Relaxed surfaces of ZnS (Cmcm)

Miller indices refer to the conventional cell with roughly a = 4.0 Å, b = 11.3 Å, c = 4.0 Å. A slab's termination, or an adsorbate's site, needn't be the most stable one. Unless it was free, the lattice is the bulk crystal's, which may come from another functional.

A (010) slab (6 S and 6 Zn atoms), relaxed in r2SCAN+rVV10:
12
Lattice="3.9817 0 0 0 3.9518 0 0 0 28.1571" pbc="T T F"
S 0.995 0 6.975
Zn 2.986 0 8.285
Zn 0.995 1.976 8.307
S 2.986 1.976 9.615
S 0.995 1.976 12.759
Zn 0.995 0 14.091
Zn 2.986 1.976 14.066
S 2.986 0 15.398
S 0.995 0 18.542
Zn 2.986 0 19.851
Zn 0.995 1.976 19.872
S 2.986 1.976 21.182

A (010) slab (8 S and 8 Zn atoms), relaxed in r2SCAN+rVV10 with the first 6 atoms held:
16
Lattice="3.9817 0 0 0 3.9518 0 0 0 33.9125" pbc="T T F"
Zn 0.995 0 14.091
Zn 2.986 1.976 14.066
S 2.986 0 15.432
S 0.995 0 18.481
Zn 2.986 0 19.822
Zn 0.995 1.976 19.846
S 0.995 0 6.975
Zn 2.986 0 8.285
Zn 0.995 1.976 8.307
S 2.986 1.976 9.615
S 0.995 1.976 12.759
S 2.986 1.976 21.153
S 0.995 1.976 24.297
Zn 0.995 0 25.628
Zn 2.986 1.976 25.606
S 2.986 0 26.937
